Relaxed structures from a DFT study of C2H4 adsorbed on Si-terminated TaSi2(10-12)

They can include metastable forms and reference structures, such as a clean host or a free molecule. Learned potentials proposed many of the starting structures, and made any amorphous part.

A slab (C2H4Si60Ta27), relaxed in rev-vdW-DF2 with the first 45 atoms held:
93
Lattice="14.3049 0 0 -4.6427 10.6756 0 0 0 22.5" pbc="T T F"
Si 10.787 1.638 6
Si 6.519 2.264 6.038
Si -0.298 5.197 6
Si 9.74 5.822 6.038
Si 2.923 8.755 6
Si -1.344 9.381 6.038
Si 13.721 0.529 6.488
Si 2.636 4.087 6.488
Si 5.857 7.646 6.488
Ta 8.317 0.564 6.88
Si 4.068 1.101 6.86
Ta 11.538 4.123 6.88
Si 7.289 4.66 6.86
Ta 0.454 7.681 6.88
Si 10.509 8.218 6.86
Ta 0.257 3.004 7.31
Ta 3.478 6.563 7.31
Ta 6.698 10.121 7.31
Ta 1.67 0.107 7.74
Ta 4.891 3.665 7.74
Ta 8.112 7.224 7.74
Si 9.069 3.049 7.759
Si -2.015 6.607 7.759
Si 1.205 10.166 7.759
Si 12.182 1.921 8.132
Si 1.098 5.48 8.132
Si 4.319 9.038 8.132
Si 6.761 2.045 8.581
Si 2.493 2.671 8.62
Si 9.981 5.604 8.581
Si 5.714 6.229 8.62
Si -1.103 9.162 8.581
Si 8.935 9.788 8.62
Si 9.695 0.936 9.069
Si -1.389 4.494 9.069
Si 1.831 8.053 9.069
Si 0.042 1.508 9.442
Si 3.263 5.067 9.442
Si 6.483 8.625 9.442
Ta 4.291 0.971 9.461
Ta 7.512 4.53 9.461
Ta 10.733 8.088 9.461
Ta 10.536 3.411 9.891
Ta -0.548 6.97 9.891
Ta 2.672 10.528 9.891
Ta 11.952 0.504 10.291
Si 5.036 3.441 10.299
Ta 0.863 4.073 10.298
Si 8.278 7.013 10.308
Ta 4.092 7.633 10.303
Si -2.817 10.56 10.308
Si 8.18 2.32 10.686
Si 11.406 5.886 10.687
Si 0.317 9.445 10.695
Si 2.696 2.459 11.243
Si 12.783 3.074 11.167
Si 1.692 6.645 11.171
Si 4.909 10.195 11.173
Si 5.913 6.022 11.282
Si 9.149 9.579 11.256
Si 5.643 1.365 11.709
Si -2.208 8.485 11.716
Si 8.864 4.912 11.766
Ta 0.291 1.404 12.024
Ta 3.501 4.971 12.018
Ta 6.726 8.546 12.016
Si 10.418 1.931 12.229
Si -0.674 5.482 12.2
Si 2.53 9.039 12.22
Ta 6.523 3.775 12.346
Ta 3.324 0.235 12.377
Ta 9.783 7.348 12.376
Ta 7.911 0.915 12.817
Ta 11.17 4.482 12.806
Ta 0.052 8.036 12.837
Si 12.2 0.266 12.934
Si 1.125 3.823 12.941
Si 4.33 7.388 12.947
Si 4.111 2.673 13.237
Si 7.431 6.324 13.223
Si -3.716 9.786 13.243
Si 12.766 2.635 13.568
Si 1.654 6.186 13.572
Si -2.208 6.861 13.612
Si 4.896 9.772 13.583
Si 1.011 10.441 13.623
Si 8.824 3.301 13.65
H 6.226 4.34 14.459
C 7.028 5.119 14.692
C 8.282 4.373 15.187
H 9.06 5.061 15.546
H 6.498 5.692 15.477
H 8.025 3.685 16.011

A slab (C2H4Si60Ta27), relaxed in rev-vdW-DF2 with the first 45 atoms held:
93
Lattice="14.3049 0 0 -4.6427 10.6756 0 0 0 22.5" pbc="T T F"
Si 10.787 1.638 6
Si 6.519 2.264 6.038
Si -0.298 5.197 6
Si 9.74 5.822 6.038
Si 2.923 8.755 6
Si -1.344 9.381 6.038
Si 13.721 0.529 6.488
Si 2.636 4.087 6.488
Si 5.857 7.646 6.488
Ta 8.317 0.564 6.88
Si 4.068 1.101 6.86
Ta 11.538 4.123 6.88
Si 7.289 4.66 6.86
Ta 0.454 7.681 6.88
Si 10.509 8.218 6.86
Ta 0.257 3.004 7.31
Ta 3.478 6.563 7.31
Ta 6.698 10.121 7.31
Ta 1.67 0.107 7.74
Ta 4.891 3.665 7.74
Ta 8.112 7.224 7.74
Si 9.069 3.049 7.759
Si -2.015 6.607 7.759
Si 1.205 10.166 7.759
Si 12.182 1.921 8.132
Si 1.098 5.48 8.132
Si 4.319 9.038 8.132
Si 6.761 2.045 8.581
Si 2.493 2.671 8.62
Si 9.981 5.604 8.581
Si 5.714 6.229 8.62
Si -1.103 9.162 8.581
Si 8.935 9.788 8.62
Si 9.695 0.936 9.069
Si -1.389 4.494 9.069
Si 1.831 8.053 9.069
Si 0.042 1.508 9.442
Si 3.263 5.067 9.442
Si 6.483 8.625 9.442
Ta 4.291 0.971 9.461
Ta 7.512 4.53 9.461
Ta 10.733 8.088 9.461
Ta 10.536 3.411 9.891
Ta -0.548 6.97 9.891
Ta 2.672 10.528 9.891
Ta 11.951 0.504 10.29
Si 5.035 3.441 10.3
Ta 0.863 4.074 10.298
Si 8.278 7.013 10.308
Ta 4.092 7.633 10.303
Si -2.817 10.56 10.309
Si 8.179 2.32 10.686
Si 11.405 5.886 10.687
Si 0.317 9.445 10.695
Si 2.696 2.458 11.243
Si 12.784 3.074 11.166
Si 1.693 6.646 11.172
Si 4.91 10.195 11.172
Si 5.913 6.022 11.281
Si 9.148 9.58 11.256
Si 5.643 1.365 11.709
Si -2.208 8.485 11.716
Si 8.863 4.911 11.768
Ta 0.291 1.405 12.025
Ta 3.501 4.971 12.019
Ta 6.726 8.546 12.016
Si 10.418 1.93 12.228
Si -0.673 5.481 12.2
Si 2.53 9.038 12.219
Ta 6.522 3.774 12.347
Ta 3.324 0.235 12.377
Ta 9.782 7.348 12.375
Ta 7.912 0.915 12.817
Ta 11.169 4.482 12.806
Ta 0.052 8.036 12.837
Si 12.201 0.267 12.933
Si 1.128 3.823 12.941
Si 4.334 7.388 12.947
Si 4.112 2.673 13.238
Si 7.43 6.325 13.224
Si -3.715 9.786 13.243
Si 12.767 2.636 13.567
Si 1.652 6.184 13.573
Si -2.208 6.86 13.611
Si 4.899 9.774 13.582
Si 1.013 10.441 13.623
Si 8.824 3.3 13.652
H 6.221 4.346 14.46
C 7.026 5.121 14.694
C 8.278 4.37 15.189
H 6.498 5.696 15.479
H 9.057 5.055 15.552
H 8.019 3.678 16.008

A slab (C2H4Si60Ta27), relaxed in rev-vdW-DF2 with the first 45 atoms held:
93
Lattice="14.3049 0 0 -4.6427 10.6756 0 0 0 22.5" pbc="T T F"
Si 10.787 1.638 6
Si 6.519 2.264 6.038
Si -0.298 5.197 6
Si 9.74 5.822 6.038
Si 2.923 8.755 6
Si -1.344 9.381 6.038
Si 13.721 0.529 6.488
Si 2.636 4.087 6.488
Si 5.857 7.646 6.488
Ta 8.317 0.564 6.88
Si 4.068 1.101 6.86
Ta 11.538 4.123 6.88
Si 7.289 4.66 6.86
Ta 0.454 7.681 6.88
Si 10.509 8.218 6.86
Ta 0.257 3.004 7.31
Ta 3.478 6.563 7.31
Ta 6.698 10.121 7.31
Ta 1.67 0.107 7.74
Ta 4.891 3.665 7.74
Ta 8.112 7.224 7.74
Si 9.069 3.049 7.759
Si -2.015 6.607 7.759
Si 1.205 10.166 7.759
Si 12.182 1.921 8.132
Si 1.098 5.48 8.132
Si 4.319 9.038 8.132
Si 6.761 2.045 8.581
Si 2.493 2.671 8.62
Si 9.981 5.604 8.581
Si 5.714 6.229 8.62
Si -1.103 9.162 8.581
Si 8.935 9.788 8.62
Si 9.695 0.936 9.069
Si -1.389 4.494 9.069
Si 1.831 8.053 9.069
Si 0.042 1.508 9.442
Si 3.263 5.067 9.442
Si 6.483 8.625 9.442
Ta 4.291 0.971 9.461
Ta 7.512 4.53 9.461
Ta 10.733 8.088 9.461
Ta 10.536 3.411 9.891
Ta -0.548 6.97 9.891
Ta 2.672 10.528 9.891
Ta 11.948 0.513 10.299
Si 5.027 3.438 10.283
Ta 0.858 4.073 10.3
Si 8.271 7.028 10.298
Ta 4.087 7.63 10.302
Si -2.812 10.57 10.307
Si 8.188 2.31 10.686
Si 11.407 5.878 10.693
Si 0.318 9.443 10.695
Si 12.768 3.083 11.166
Si 1.695 6.63 11.165
Si 4.917 10.176 11.168
Si 2.692 2.463 11.27
Si 5.914 6.042 11.315
Si 9.146 9.604 11.251
Si 5.643 1.351 11.707
Si 8.88 4.926 11.697
Si -2.189 8.496 11.688
Ta 0.278 1.419 12.026
Ta 3.521 4.965 12.022
Ta 6.755 8.531 12.026
Si 10.387 1.948 12.24
Si -0.709 5.484 12.189
Si 2.529 9.031 12.215
Ta 6.508 3.779 12.299
Ta 9.798 7.379 12.319
Ta 3.324 0.235 12.381
Ta 7.907 0.882 12.813
Ta 0.05 8.022 12.831
Si 1.108 3.84 12.94
Ta 11.129 4.503 12.855
Si 12.198 0.27 12.951
Si 4.333 7.386 12.958
Si 4.172 2.671 13.23
Si -3.691 9.79 13.22
Si 7.556 6.263 13.297
Si 12.766 2.666 13.561
Si 8.723 3.261 13.564
Si 1.694 6.205 13.574
Si -2.222 6.924 13.617
Si 4.919 9.765 13.576
Si 1.003 10.43 13.624
H 10.209 5.037 14.861
C 9.212 4.507 14.961
C 8.1 5.59 15.059
H 7.223 5.152 15.563
H 8.44 6.444 15.67
H 9.331 3.946 15.902

A slab (C2H4Si60Ta27), relaxed in rev-vdW-DF2 with the first 45 atoms held:
93
Lattice="14.3049 0 0 -4.6427 10.6756 0 0 0 22.5" pbc="T T F"
Si 10.787 1.638 6
Si 6.519 2.264 6.038
Si -0.298 5.197 6
Si 9.74 5.822 6.038
Si 2.923 8.755 6
Si -1.344 9.381 6.038
Si 13.721 0.529 6.488
Si 2.636 4.087 6.488
Si 5.857 7.646 6.488
Ta 8.317 0.564 6.88
Si 4.068 1.101 6.86
Ta 11.538 4.123 6.88
Si 7.289 4.66 6.86
Ta 0.454 7.681 6.88
Si 10.509 8.218 6.86
Ta 0.257 3.004 7.31
Ta 3.478 6.563 7.31
Ta 6.698 10.121 7.31
Ta 1.67 0.107 7.74
Ta 4.891 3.665 7.74
Ta 8.112 7.224 7.74
Si 9.069 3.049 7.759
Si -2.015 6.607 7.759
Si 1.205 10.166 7.759
Si 12.182 1.921 8.132
Si 1.098 5.48 8.132
Si 4.319 9.038 8.132
Si 6.761 2.045 8.581
Si 2.493 2.671 8.62
Si 9.981 5.604 8.581
Si 5.714 6.229 8.62
Si -1.103 9.162 8.581
Si 8.935 9.788 8.62
Si 9.695 0.936 9.069
Si -1.389 4.494 9.069
Si 1.831 8.053 9.069
Si 0.042 1.508 9.442
Si 3.263 5.067 9.442
Si 6.483 8.625 9.442
Ta 4.291 0.971 9.461
Ta 7.512 4.53 9.461
Ta 10.733 8.088 9.461
Ta 10.536 3.411 9.891
Ta -0.548 6.97 9.891
Ta 2.672 10.528 9.891
Ta 11.959 0.51 10.306
Si 5.051 3.445 10.309
Ta 0.865 4.068 10.287
Si 8.264 6.999 10.3
Ta 4.083 7.633 10.301
Si -2.808 10.575 10.305
Si 8.183 2.323 10.692
Si 11.399 5.877 10.682
Si 0.318 9.432 10.693
Si 2.712 2.472 11.244
Si 12.769 3.076 11.156
Si 5.918 6.015 11.243
Si 1.696 6.646 11.18
Si 4.916 10.202 11.175
Si 9.139 9.565 11.344
Si 5.665 1.37 11.707
Si 8.869 4.906 11.705
Si -2.249 8.478 11.772
Ta 0.294 1.446 11.998
Ta 3.511 4.97 12.028
Ta 6.727 8.526 12.031
Si 10.389 1.912 12.206
Si -0.656 5.464 12.18
Si 2.544 9.037 12.208
Ta 3.356 0.244 12.352
Ta 6.557 3.785 12.379
Ta 9.769 7.28 12.382
Ta 7.916 0.921 12.84
Ta 11.145 4.478 12.813
Ta 0.044 8.034 12.845
Si 12.2 0.298 12.946
Si 1.134 3.832 12.921
Si 4.349 7.381 12.945
Si 4.156 2.67 13.237
Si 7.327 6.214 13.239
Si -3.621 9.984 13.255
Si 12.82 2.701 13.57
Si 8.894 3.32 13.627
Si 1.668 6.203 13.584
Si 4.877 9.746 13.58
Si 1.01 10.416 13.603
Si -2.275 6.883 13.691
H 9.54 7.369 14.514
C 10.594 7.71 14.808
C -3.744 9.222 15.003
H 9.636 9.547 15.513
H -2.89 9.586 15.596
H 10.695 7.128 15.742

A slab (C2H4Si60Ta27), relaxed in rev-vdW-DF2 with the first 45 atoms held:
93
Lattice="14.3049 0 0 -4.6427 10.6756 0 0 0 22.5" pbc="T T F"
Si 10.787 1.638 6
Si 6.519 2.264 6.038
Si -0.298 5.197 6
Si 9.74 5.822 6.038
Si 2.923 8.755 6
Si -1.344 9.381 6.038
Si 13.721 0.529 6.488
Si 2.636 4.087 6.488
Si 5.857 7.646 6.488
Ta 8.317 0.564 6.88
Si 4.068 1.101 6.86
Ta 11.538 4.123 6.88
Si 7.289 4.66 6.86
Ta 0.454 7.681 6.88
Si 10.509 8.218 6.86
Ta 0.257 3.004 7.31
Ta 3.478 6.563 7.31
Ta 6.698 10.121 7.31
Ta 1.67 0.107 7.74
Ta 4.891 3.665 7.74
Ta 8.112 7.224 7.74
Si 9.069 3.049 7.759
Si -2.015 6.607 7.759
Si 1.205 10.166 7.759
Si 12.182 1.921 8.132
Si 1.098 5.48 8.132
Si 4.319 9.038 8.132
Si 6.761 2.045 8.581
Si 2.493 2.671 8.62
Si 9.981 5.604 8.581
Si 5.714 6.229 8.62
Si -1.103 9.162 8.581
Si 8.935 9.788 8.62
Si 9.695 0.936 9.069
Si -1.389 4.494 9.069
Si 1.831 8.053 9.069
Si 0.042 1.508 9.442
Si 3.263 5.067 9.442
Si 6.483 8.625 9.442
Ta 4.291 0.971 9.461
Ta 7.512 4.53 9.461
Ta 10.733 8.088 9.461
Ta 10.536 3.411 9.891
Ta -0.548 6.97 9.891
Ta 2.672 10.528 9.891
Ta 11.951 0.529 10.312
Si 5.041 3.439 10.312
Ta 0.862 4.071 10.304
Si 8.26 6.997 10.312
Ta 4.085 7.632 10.299
Si -2.822 10.567 10.311
Si 8.175 2.328 10.697
Si 11.391 5.891 10.702
Si 0.318 9.444 10.695
Si 12.789 3.143 11.23
Si 1.693 6.643 11.173
Si 9.159 9.565 11.225
Si 4.917 10.208 11.181
Si 2.701 2.46 11.26
Si 5.913 6.008 11.257
Si 5.649 1.36 11.713
Si 8.873 4.915 11.716
Si -2.203 8.492 11.679
Ta 0.285 1.401 12.012
Ta 3.5 4.966 12.024
Ta 6.717 8.504 12.019
Si -0.692 5.501 12.185
Si 2.541 9.047 12.206
Si 10.426 1.928 12.254
Ta 3.323 0.235 12.386
Ta 6.542 3.784 12.38
Ta 9.766 7.351 12.379
Ta 7.914 0.918 12.841
Ta 0.051 8.043 12.844
Si 12.266 0.115 12.913
Si 1.112 3.819 12.944
Ta 11.149 4.521 12.92
Si 4.341 7.369 12.942
Si 4.149 2.666 13.242
Si 7.379 6.215 13.232
Si -3.701 9.776 13.231
Si 12.652 2.345 13.618
Si 8.835 3.319 13.614
Si 1.68 6.207 13.572
Si -2.228 6.954 13.591
Si 4.861 9.729 13.577
Si 1.001 10.435 13.619
C 12.054 4.264 15.06
H -1.357 4.893 15.203
C 12.417 2.803 15.413
H 11.256 4.666 15.708
H 11.543 2.239 15.781
H -1.049 2.667 16.111
